Relaxed structures: Pm-3m RuAl(100) on Fm-3m K2PtCl6(100)

5 cells of RuAl(100) on 1 of K2PtCl6(100), with [02-1] along [011]; the film is strained by +2.6% and +2.6% in the plane and −2.0% along its normal. The learned potential PET-MAD placed the film on the substrate, for up to three pairs of terminations. DFT then relaxed up to 6 Å on each side of the interface, with the rest of the substrate held and the rest of the film rigid, and the same atoms of each slab alone.

The interface (20 Al, 24 Cl, 8 K, 4 Pt and 20 Ru atoms), relaxed in r2SCAN+rVV10:
76
Lattice="6.8319 0 0 0 6.8319 0 0 0 44.8" pbc="T T F"
Cl 3.388 3.41 6.834
K 3.358 6.827 7.295
Cl 1.765 1.764 9.247
Cl 5.075 1.769 9.198
Pt 3.417 3.411 9.187
Cl 1.751 5.043 9.238
Cl 5.064 5.064 9.2
Cl 3.441 3.414 11.512
K 0.003 3.412 11.618
K 3.419 6.827 11.696
Cl 6.825 6.83 11.742
Pt 0 0 14.075
Cl 1.645 1.645 14.075
Cl 5.187 1.645 14.075
Cl 1.645 5.187 14.075
Cl 5.187 5.187 14.075
Cl 0 0 16.402
K 3.416 0 16.49
K 0 3.416 16.49
Cl 3.416 3.416 16.579
Cl 1.771 1.771 18.906
Cl 5.061 1.771 18.906
Pt 3.416 3.416 18.906
Cl 1.771 5.061 18.906
Cl 5.061 5.061 18.906
K 6.784 3.225 21.093
K 3.54 6.748 21.088
Cl 3.424 3.485 21.284
Cl 1.451 1.216 22.865
Cl 4.953 1.351 23.423
Cl 6.261 5.117 23.371
Pt 6.722 0.295 24.548
K 3.014 3.406 24.597
Cl 1.722 6.096 25.657
Cl 0.129 2.299 25.807
Cl 5.153 6.207 26.306
Ru 4.459 0.815 28.049
Ru 0.815 2.151 28.022
Ru 5.933 4.795 28.044
Ru 1.732 6.053 28.004
Ru 3.15 2.947 28.271
Al 6.661 -0.001 29.422
Al 3.823 5.404 29.369
Al 5.48 2.684 29.474
Al 1.096 4.129 29.534
Al 2.457 1.008 29.609
Ru 3.244 3.296 30.801
Ru 4.635 0.588 30.857
Ru 0.537 1.971 30.933
Ru 5.894 4.771 30.894
Ru 1.839 5.984 31.001
Al 2.581 1.285 32.404
Al 5.273 2.648 32.379
Al 1.174 3.973 32.414
Al 3.914 5.367 32.404
Al 6.632 6.771 32.41
Ru 4.6 0.594 33.82
Ru 0.501 1.96 33.82
Ru 3.233 3.326 33.82
Ru 5.966 4.693 33.82
Ru 1.867 6.059 33.82
Al 2.55 1.277 35.23
Al 5.282 2.644 35.23
Al 1.183 4.01 35.23
Al 3.916 5.377 35.23
Al 6.649 6.743 35.23
Ru 4.598 0.592 36.797
Ru 0.498 1.959 36.797
Ru 3.231 3.325 36.797
Ru 5.964 4.691 36.797
Ru 1.865 6.058 36.797
Al 2.547 1.279 37.994
Al 5.28 2.645 37.994
Al 1.181 4.011 37.994
Al 3.914 5.378 37.994
Al 6.646 6.744 37.994

The strained slab of Pm-3m RuAl(100) alone (20 Al and 20 Ru atoms), relaxed in r2SCAN+rVV10:
40
Lattice="6.8319 0 0 0 6.8319 0 0 0 23.04" pbc="T T F"
Ru 4.251 0.681 6.606
Ru 0.842 1.894 6.605
Ru 3.165 2.993 6.605
Ru 5.964 4.706 6.568
Ru 1.936 6.421 6.607
Al 5.358 2.684 7.969
Al 1.156 4.095 7.967
Al 3.943 5.312 7.968
Al 6.569 6.727 7.97
Al 2.548 1.293 8.286
Ru 4.623 0.602 9.407
Ru 0.472 1.977 9.408
Ru 3.237 3.366 9.408
Ru 5.965 4.705 9.435
Ru 1.861 6.046 9.405
Al 2.548 1.289 10.946
Al 5.274 2.656 10.911
Al 1.182 4.016 10.91
Al 3.915 5.396 10.91
Al 6.654 6.755 10.91
Ru 4.598 0.606 12.321
Ru 0.499 1.973 12.321
Ru 3.231 3.339 12.321
Ru 5.964 4.705 12.321
Ru 1.865 6.072 12.321
Al 2.548 1.29 13.73
Al 5.281 2.656 13.73
Al 1.182 4.023 13.73
Al 3.914 5.389 13.73
Al 6.647 6.755 13.73
Ru 4.596 0.605 15.297
Ru 0.496 1.971 15.297
Ru 3.229 3.338 15.297
Ru 5.962 4.704 15.297
Ru 1.863 6.07 15.297
Al 2.546 1.291 16.494
Al 5.278 2.658 16.494
Al 1.179 4.024 16.494
Al 3.912 5.39 16.494
Al 6.645 6.757 16.494
